Relaxed structures from a DFT study of P on In's site in free-standing monolayer InSe

They can include metastable forms and reference structures, such as a clean host or a free molecule. Learned potentials proposed many of the starting structures, and made any amorphous part.

A slab (In127PSe128, charge -2), relaxed in r2SCAN+rVV10:
256
Lattice="32.0571 0 0 -16.0285 27.7622 0 0 0 21" pbc="T T F"
Se -13.897 26.57 7.375
Se 4.008 2.39 7.614
Se 8.025 2.305 7.706
Se 12.029 2.31 7.736
Se 1.996 5.814 7.71
Se 6.016 5.806 7.712
Se 10.022 5.787 7.73
Se 14.028 5.785 7.745
Se 4.01 9.273 7.728
Se 8.021 9.266 7.735
Se 12.026 9.261 7.748
Se 2.003 12.732 7.747
Se 6.015 12.735 7.747
Se -4.007 23.128 7.747
Se -9.948 26.551 7.675
Se -5.991 26.598 7.727
Se -1.995 26.602 7.746
Se 16.034 2.312 7.75
Se 20.043 2.31 7.766
Se 24.052 2.306 7.779
Se -0.004 2.396 7.776
Se -2.007 5.773 7.755
Se 18.035 5.783 7.755
Se 22.042 5.779 7.764
Se 26.053 5.762 7.781
Se -4.012 9.247 7.761
Se 24.041 9.248 7.76
Se -0.006 9.255 7.752
Se 16.03 9.259 7.755
Se 20.034 9.255 7.759
Se -6.015 12.725 7.759
Se -2.007 12.725 7.754
Se 10.025 12.736 7.757
Se 14.029 12.736 7.764
Se 18.03 12.733 7.767
Se 22.034 12.728 7.765
Se -8.025 16.204 7.768
Se -4.012 16.195 7.762
Se 0 16.198 7.757
Se 4.012 16.203 7.759
Se 8.019 16.202 7.764
Se 12.029 16.21 7.778
Se 16.032 16.215 7.786
Se 20.024 16.208 7.777
Se -10.056 19.693 7.814
Se -6.019 19.663 7.765
Se -2.003 19.664 7.759
Se 2.01 19.668 7.763
Se 6.02 19.675 7.778
Se 10.019 19.671 7.79
Se 14.028 19.689 7.798
Se 18.031 19.7 7.831
Se -8.035 23.126 7.772
Se 0.006 23.134 7.757
Se 4.018 23.14 7.779
Se 11.982 23.132 7.803
Se -12.128 23.186 7.773
Se 8.026 23.153 7.81
Se 15.967 23.176 7.85
Se 2.013 26.604 7.762
Se 6.028 26.602 7.781
Se 13.988 26.584 7.767
Se 28.064 2.263 7.85
Se 10.084 26.622 7.912
In -15.881 27.747 8.721
In 3.996 0.002 8.763
In 2.053 3.507 9.043
In 5.995 3.464 8.955
In 10.007 3.463 8.996
In 14.024 3.467 9.017
In 18.039 3.466 9.03
In 22.058 3.46 9.045
In -3.992 6.923 9.045
In -0.005 6.923 9.03
In 3.995 6.943 8.992
In 8.008 6.942 9
In 12.017 6.94 9.014
In 16.03 6.941 9.025
In 20.043 6.937 9.032
In 24.056 6.927 9.039
In -6.009 10.404 9.033
In -2.006 10.403 9.03
In 2.001 10.407 9.015
In 6.01 10.414 9.012
In 10.017 10.418 9.021
In 14.026 10.42 9.029
In 18.034 10.417 9.033
In 22.043 10.41 9.033
In -8.017 13.888 9.034
In -4.009 13.878 9.032
In -0.001 13.879 9.027
In 4.008 13.883 9.024
In 8.016 13.89 9.031
In 12.025 13.898 9.04
In 16.03 13.903 9.045
In 20.033 13.897 9.043
In -10.032 17.373 9.05
In -6.018 17.354 9.04
In -2.005 17.351 9.033
In 2.006 17.354 9.033
In 6.018 17.36 9.041
In -4.014 20.821 9.03
In 0.002 20.822 9.033
In 4.016 20.826 9.047
In -10.114 24.26 9.011
In -6.027 24.289 9.01
In -2.007 24.288 9.021
In 2.01 24.292 9.04
In -8.02 27.746 8.987
In -4.009 27.756 9.014
In 0.005 27.758 9.026
In 4.026 27.755 9.042
In 24.062 0 9.086
In 26.066 3.44 9.077
In 30.027 3.485 9.139
In 10.021 17.366 9.053
In 14.028 17.388 9.061
In 18.031 17.387 9.07
In -8.027 20.826 9.051
In 8.028 20.839 9.07
In 12.023 20.843 9.093
In -12.052 20.945 9.086
In 16.019 20.878 9.101
In 6.026 24.298 9.073
In 10.034 24.287 9.151
In 13.954 24.306 9.18
In 17.807 24.568 9.172
In 12.126 27.746 9.249
P 16.257 26.332 10.772
In -12.094 27.75 11.541
In 5.957 3.433 11.741
In 16.013 -0.003 11.81
In 1.886 3.389 11.824
In 9.99 3.455 11.78
In 14.011 3.465 11.801
In 18.028 3.466 11.813
In 22.05 3.463 11.83
In -3.982 6.911 11.832
In -0.002 6.906 11.82
In 3.975 6.912 11.777
In 7.992 6.921 11.783
In 12.007 6.933 11.798
In 16.023 6.938 11.809
In 20.038 6.937 11.816
In 24.053 6.931 11.823
In -6.004 10.398 11.817
In -2.001 10.396 11.814
In 2.004 10.398 11.799
In 6.003 10.399 11.795
In 10.008 10.404 11.805
In 14.02 10.412 11.813
In 18.03 10.413 11.817
In 22.042 10.407 11.817
In -8.007 13.872 11.819
In -4.004 13.872 11.817
In 0.002 13.873 11.811
In 4.007 13.876 11.808
In 8.011 13.879 11.815
In 12.02 13.888 11.823
In 16.028 13.893 11.829
In 20.034 13.887 11.827
In -10.008 17.331 11.83
In -6.008 17.347 11.825
In -2.001 17.347 11.817
In 2.006 17.349 11.817
In 6.015 17.353 11.826
In 10.018 17.362 11.836
In 14.027 17.379 11.846
In -8.005 20.818 11.835
In -4.005 20.821 11.816
In 0.003 20.821 11.817
In 4.013 20.822 11.831
In -10.037 24.239 11.812
In -6.002 24.292 11.791
In -2.002 24.29 11.805
In 2.008 24.291 11.824
In -8.073 27.743 11.77
In -4.038 27.758 11.798
In 4.001 27.755 11.827
In -1.926 3.4 11.92
In 26.07 3.44 11.86
In 18.035 17.372 11.853
In -11.986 20.834 11.886
In 8.027 20.833 11.856
In 12.028 20.882 11.88
In 16.012 20.872 11.881
In -13.765 24.056 11.874
In 6.031 24.293 11.859
In 10.092 24.285 11.94
In 8.006 27.754 11.863
In 14.176 24.625 11.955
In 12.193 27.693 12.063
Se -14.329 26.661 12.487
Se 0.004 2.101 12.93
Se 3.986 2.225 12.97
Se 7.982 2.303 13.032
Se 5.993 5.749 13.033
Se -10.135 26.617 12.969
Se 12.001 2.314 13.066
Se 16.013 2.315 13.081
Se 20.022 2.316 13.093
Se 24.024 2.323 13.127
Se -1.994 5.799 13.123
Se 2.012 5.764 13.069
Se 10.003 5.771 13.059
Se 14.014 5.781 13.076
Se 18.023 5.784 13.086
Se 22.032 5.789 13.095
Se 26.044 5.791 13.101
Se 4.009 9.237 13.062
Se 8.006 9.236 13.068
Se 12.014 9.245 13.078
Se -4.006 9.252 13.09
Se 0.008 9.251 13.075
Se 16.023 9.25 13.086
Se 20.032 9.253 13.09
Se 24.041 9.255 13.093
Se -6.005 12.715 13.092
Se -1.999 12.719 13.087
Se 2.006 12.716 13.08
Se 6.008 12.711 13.079
Se 10.013 12.713 13.086
Se 14.022 12.718 13.095
Se 18.03 12.719 13.098
Se 22.041 12.719 13.093
Se -7.998 16.174 13.103
Se -3.999 16.186 13.093
Se 0.002 16.188 13.088
Se 4.005 16.185 13.09
Se 8.009 16.181 13.099
Se 12.02 16.187 13.106
Se 16.029 16.191 13.114
Se 20.043 16.185 13.115
Se -9.975 19.619 13.119
Se 10.012 19.648 13.122
Se -5.99 19.656 13.104
Se -2 19.661 13.09
Se 1.999 19.659 13.096
Se 6.003 19.655 13.108
Se 14.021 19.658 13.141
Se 18.042 19.668 13.129
Se -7.974 23.142 13.085
Se -3.999 23.138 13.082
Se -0.005 23.134 13.09
Se 3.996 23.131 13.108
Se 8.004 23.126 13.145
Se 16.104 23.161 13.127
Se -6.049 26.609 13.062
Se -2.027 26.607 13.076
Se 1.978 26.607 13.094
Se 5.97 26.607 13.129
Se 9.96 26.623 13.142
Se 28.043 2.352 13.169
Se 12.077 23.124 13.163
Se -11.806 23.025 13.353
Se 13.798 26.52 13.625
